Relaxed surfaces of ReN2H (P63mc)

Miller indices refer to the conventional cell with roughly a = 2.8 Å, c = 10.3 Å. A slab's termination, or an adsorbate's site, needn't be the most stable one. Unless it was free, the lattice is the bulk crystal's, which may come from another functional.

A (0001) slab (8 H, 16 N and 8 Re atoms), relaxed in r2SCAN+rVV10 with the first 18 atoms held:
32
Lattice="2.8177 0 0 0 4.8803 0 0 0 35.0457" pbc="T T F"
H 0 0 12.391
H 1.409 2.44 12.391
N 0 0 13.999
N 1.409 2.44 13.999
Re 1.409 0.813 15.22
Re 0 3.254 15.22
N 0 0 16.443
N 1.409 2.44 16.443
H 0 0 17.523
H 1.409 2.44 17.523
N 0 0 19.131
N 1.409 2.44 19.131
Re 0 1.627 20.351
Re 1.409 4.067 20.351
N 0 0 21.574
N 1.409 2.44 21.574
H 0 0 22.654
H 1.409 2.44 22.654
H 0 4.857 7.879
N 0 0.002 8.892
N 1.409 2.438 8.882
Re 0 1.65 10.093
Re 1.409 4.037 10.092
N 1.409 2.439 11.315
N 0 4.878 11.292
N 1.409 2.455 24.233
N 0 4.876 24.178
Re 1.409 0.795 25.41
Re 0 3.285 25.419
N 0 0.004 26.63
N 1.409 2.447 26.636
H 1.409 2.455 27.649

A (10-10) slab (10 H, 20 N and 10 Re atoms), relaxed in r2SCAN+rVV10:
40
Lattice="2.8177 0 0 0 10.2629 0 0 0 26.7208" pbc="T T F"
H 0 5.014 6.101
N 0 5.058 7.107
N 0 9.786 7.08
Re 1.409 0.129 8.093
Re 0 5.205 8.83
N 1.409 6.453 9.601
H 1.409 7.503 9.632
N 1.409 1.415 9.66
H 1.409 2.527 9.693
N 1.409 4.025 9.674
N 1.409 9.23 9.66
Re 0 0.205 10.526
Re 1.409 5.268 11.315
N 0 6.505 12.109
H 0 7.578 12.115
N 0 9.227 12.134
N 0 1.407 12.154
H 0 2.499 12.165
N 0 4.069 12.154
Re 1.409 0.17 12.96
Re 0 5.302 13.761
N 1.409 1.373 14.612
H 1.409 2.446 14.606
N 1.409 4.096 14.587
N 1.409 6.539 14.567
H 1.409 7.631 14.555
N 1.409 9.201 14.567
Re 0 0.137 15.406
Re 1.409 5.336 16.195
H 0 7.658 17.028
N 0 9.157 17.047
N 0 1.321 17.12
H 0 2.371 17.089
N 0 4.099 17.061
N 0 6.546 17.061
Re 1.409 0.074 17.891
Re 0 5.26 18.628
N 1.409 4.654 19.641
N 1.409 10.19 19.614
H 1.409 10.145 20.62

A (0001) slab (4 H, 8 N and 4 Re atoms), relaxed in r2SCAN+rVV10 with the first 8 atoms held:
16
Lattice="2.8177 0 0 -1.4088 2.4402 0 0 0 33.438" pbc="T T F"
N 0 0 12.391
Re 0 1.627 13.612
N 0 0 14.835
H 0 0 15.915
N 0 0 17.523
Re 1.409 0.813 18.744
N 0 0 19.967
H 0 0 21.047
N 0 0 7.235
Re 1.409 0.813 8.409
N 0 0 9.646
H 0 0 10.708
N 0 0 22.718
Re 0 1.627 23.918
N 0 0 25.139
H 0 0 26.155

A (10-13) slab (24 H, 48 N and 24 Re atoms), relaxed in r2SCAN+rVV10 with the first 36 atoms held:
96
Lattice="5.6353 0 0 1.4088 12.6062 0 0 0 26.4991" pbc="T T F"
N 2.818 4.526 11.233
N 5.635 4.526 11.233
H 1.409 8.811 11.293
H 4.226 8.811 11.293
N 1.409 0.921 11.659
N 4.226 0.921 11.659
N 1.409 10.12 12.226
N 4.226 10.12 12.226
H 1.409 1.8 12.286
H 4.226 1.8 12.286
Re 2.818 11.586 12.273
Re 5.635 11.586 12.273
Re 1.409 5.047 12.604
Re 4.226 5.047 12.604
N 2.818 6.515 12.652
N 5.635 6.515 12.652
N 1.409 3.109 13.22
N 4.226 3.109 13.22
H 2.818 7.394 13.279
H 5.635 7.394 13.279
N 1.409 12.11 13.646
N 4.226 12.11 13.646
N 2.818 8.703 14.213
N 5.635 8.703 14.213
H 2.818 0.383 14.273
H 5.635 0.383 14.273
Re 1.409 10.169 14.26
Re 4.226 10.169 14.26
Re 2.818 3.63 14.591
Re 5.635 3.63 14.591
N 1.409 5.098 14.639
N 4.226 5.098 14.639
N 2.818 1.692 15.206
N 5.635 1.692 15.206
H 1.409 5.977 15.266
H 4.226 5.977 15.266
H 3.508 3.521 6.332
H 0.682 3.612 6.442
N 4.033 2.852 6.882
N 1.18 2.923 6.993
N 5.677 7.326 7.346
H 4.272 11.97 7.732
H 2.712 9.996 7.907
N 2.759 8.992 8.068
N 2.804 0.265 8.194
N 5.601 0.408 8.193
Re 1.448 1.786 8.262
Re 4.122 1.786 8.261
Re 1.266 7.782 8.565
Re 4.224 7.896 8.628
N 5.523 9.328 8.714
N 4.216 6.003 9.223
N 1.427 5.948 9.27
H 5.595 10.111 9.419
N 2.8 2.346 9.643
N 5.61 2.351 9.559
H 5.627 3.198 10.19
N 2.811 11.525 10.248
Re 2.812 0.374 10.308
Re 5.642 0.389 10.276
N 5.646 11.544 10.261
H 2.811 3.661 10.607
Re 2.816 6.487 10.595
Re 5.631 6.45 10.619
N 4.22 7.942 10.648
N 1.399 7.952 10.627
N 2.817 10.666 15.636
N 5.635 10.681 15.641
N 1.409 7.252 16.19
N 4.22 7.254 16.19
Re 2.815 8.725 16.246
Re 5.633 8.725 16.234
H 2.818 11.566 16.221
H 5.636 11.551 16.267
Re 1.409 2.211 16.563
Re 4.229 2.161 16.593
N 2.839 3.662 16.633
N 5.616 3.658 16.633
N 1.411 0.263 17.081
H 2.836 4.497 17.223
N 4.23 0.23 17.322
H 5.622 4.475 17.269
N 1.402 9.164 17.663
N 4.227 9.169 17.661
Re 1.386 7.198 18.192
Re 4.237 7.204 18.193
H 1.388 9.971 18.28
H 4.241 9.978 18.276
N 5.625 5.972 18.445
Re 0.16 0.774 18.552
Re 2.664 0.776 18.551
N 1.411 2.323 18.606
N 4.232 2.124 18.696
H 4.244 3.006 19.205
N 2.811 7.156 19.397
N 2.822 12.417 19.66

A (10-13) slab (24 H, 48 N and 24 Re atoms), relaxed in r2SCAN+rVV10 with the first 36 atoms held:
96
Lattice="5.6353 0 0 1.4088 12.6062 0 0 0 26.4991" pbc="T T F"
N 2.818 4.526 11.233
N 5.635 4.526 11.233
H 1.409 8.811 11.293
H 4.226 8.811 11.293
N 1.409 0.921 11.659
N 4.226 0.921 11.659
N 1.409 10.12 12.226
N 4.226 10.12 12.226
H 1.409 1.8 12.286
H 4.226 1.8 12.286
Re 2.818 11.586 12.273
Re 5.635 11.586 12.273
Re 1.409 5.047 12.604
Re 4.226 5.047 12.604
N 2.818 6.515 12.652
N 5.635 6.515 12.652
N 1.409 3.109 13.22
N 4.226 3.109 13.22
H 2.818 7.394 13.279
H 5.635 7.394 13.279
N 1.409 12.11 13.646
N 4.226 12.11 13.646
N 2.818 8.703 14.213
N 5.635 8.703 14.213
H 2.818 0.383 14.273
H 5.635 0.383 14.273
Re 1.409 10.169 14.26
Re 4.226 10.169 14.26
Re 2.818 3.63 14.591
Re 5.635 3.63 14.591
N 1.409 5.098 14.639
N 4.226 5.098 14.639
N 2.818 1.692 15.206
N 5.635 1.692 15.206
H 1.409 5.977 15.266
H 4.226 5.977 15.266
H 3.534 3.428 6.235
H 0.742 3.732 6.526
N 4.048 2.802 6.843
N 1.205 2.989 7.035
N 5.673 7.323 7.347
H 4.271 11.983 7.73
H 2.713 10.002 7.925
N 2.76 8.995 8.072
N 2.802 0.275 8.198
N 5.605 0.413 8.198
Re 1.444 1.802 8.267
Re 4.131 1.786 8.257
Re 1.266 7.784 8.562
Re 4.222 7.892 8.626
N 5.528 9.328 8.705
N 4.216 5.997 9.226
N 1.426 5.947 9.27
H 5.596 10.095 9.42
N 2.804 2.34 9.642
N 5.609 2.354 9.566
H 5.624 3.201 10.199
N 2.812 11.529 10.249
Re 2.812 0.376 10.307
Re 5.641 0.39 10.276
N 5.645 11.548 10.263
H 2.812 3.661 10.608
Re 2.816 6.488 10.594
Re 5.631 6.452 10.619
N 4.22 7.943 10.646
N 1.399 7.953 10.626
N 2.817 10.663 15.636
N 5.635 10.679 15.641
N 1.406 7.252 16.199
N 4.223 7.254 16.199
Re 2.815 8.72 16.243
Re 5.633 8.721 16.231
H 2.818 11.564 16.224
H 5.636 11.548 16.269
Re 1.409 2.21 16.564
Re 4.229 2.159 16.591
N 2.839 3.661 16.634
N 5.616 3.657 16.634
N 1.411 0.261 17.074
H 2.836 4.497 17.223
N 4.23 0.226 17.319
H 5.622 4.472 17.269
N 1.402 9.159 17.659
N 4.227 9.164 17.658
Re 1.389 7.193 18.202
Re 4.232 7.199 18.203
H 1.389 9.964 18.28
H 4.24 9.971 18.276
Re 2.663 0.772 18.55
N 5.624 5.981 18.484
Re 0.161 0.771 18.55
N 1.411 2.325 18.608
N 4.232 2.121 18.695
H 4.244 3.003 19.204
N 2.81 7.186 19.408
N 2.822 12.411 19.654

A (10-14) slab (12 H, 24 N and 12 Re atoms), relaxed in r2SCAN+rVV10 with the first 16 atoms held:
48
Lattice="2.8177 0 0 0 14.1632 0 0 0 24.3586" pbc="T T F"
Re 1.409 10.238 10.796
N 0 4.603 11.05
N 0 11.685 11.05
N 1.409 1.151 11.134
N 1.409 8.232 11.134
Re 0 2.596 11.386
H 0 5.386 11.794
H 0 12.467 11.794
Re 0 8.556 12.565
N 1.409 2.922 12.818
N 1.409 10.003 12.818
N 0 6.551 12.902
N 0 13.632 12.902
Re 1.409 0.914 13.154
H 1.409 3.704 13.562
H 1.409 10.786 13.562
H 0 7.915 5.943
H 0 1.639 6.575
N 0 7.113 6.556
N 0 0.659 6.859
Re 1.409 13.603 7.426
N 1.409 11.695 7.491
N 1.409 4.533 7.593
Re 0 5.941 7.825
Re 0 11.899 9.006
N 1.409 6.309 9.24
N 1.409 13.398 9.3
N 0 2.8 9.389
N 0 9.928 9.368
Re 1.409 4.251 9.619
H 1.409 7.075 9.995
H 1.409 0.389 10.389
Re 1.409 6.835 14.326
N 1.409 4.766 14.547
N 0 1.255 14.597
N 0 8.279 14.617
N 1.409 11.947 14.699
Re 0 13.413 14.928
H 0 2.015 15.3
H 0 9.014 15.327
Re 0 4.882 15.983
N 1.409 6.335 16.408
N 1.409 13.673 16.396
Re 1.409 11.629 16.657
N 0 3.419 16.829
N 0 10.464 16.858
H 1.409 0.287 17.05
H 1.409 7.024 17.15

A (10-14) slab (12 H, 24 N and 12 Re atoms), relaxed in r2SCAN+rVV10 with the first 16 atoms held:
48
Lattice="2.8177 0 0 0 14.1632 0 0 0 24.3586" pbc="T T F"
Re 1.409 10.238 10.796
N 0 4.603 11.05
N 0 11.685 11.05
N 1.409 1.151 11.134
N 1.409 8.232 11.134
Re 0 2.596 11.386
H 0 5.386 11.794
H 0 12.467 11.794
Re 0 8.556 12.565
N 1.409 2.922 12.818
N 1.409 10.003 12.818
N 0 6.551 12.902
N 0 13.632 12.902
Re 1.409 0.914 13.154
H 1.409 3.704 13.562
H 1.409 10.786 13.562
H 0 7.934 5.961
N 0 7.126 6.566
H 0 1.722 6.771
N 0 0.718 6.958
Re 1.409 13.622 7.427
N 1.409 11.696 7.507
N 1.409 4.54 7.595
Re 0 5.938 7.824
Re 0 11.903 9.002
N 1.409 6.309 9.239
N 1.409 13.397 9.303
N 0 2.805 9.39
N 0 9.929 9.373
Re 1.409 4.253 9.62
H 1.409 7.076 9.991
H 1.409 0.386 10.388
Re 1.409 6.837 14.326
N 0 1.255 14.598
N 1.409 4.767 14.553
N 0 8.28 14.617
N 1.409 11.942 14.693
Re 0 13.412 14.93
H 0 2.016 15.298
H 0 9.01 15.335
Re 0 4.894 15.99
N 1.409 6.346 16.41
N 1.409 13.662 16.395
Re 1.409 11.617 16.641
N 0 3.439 16.849
N 0 10.422 16.832
H 1.409 0.269 17.057
H 1.409 7.04 17.149
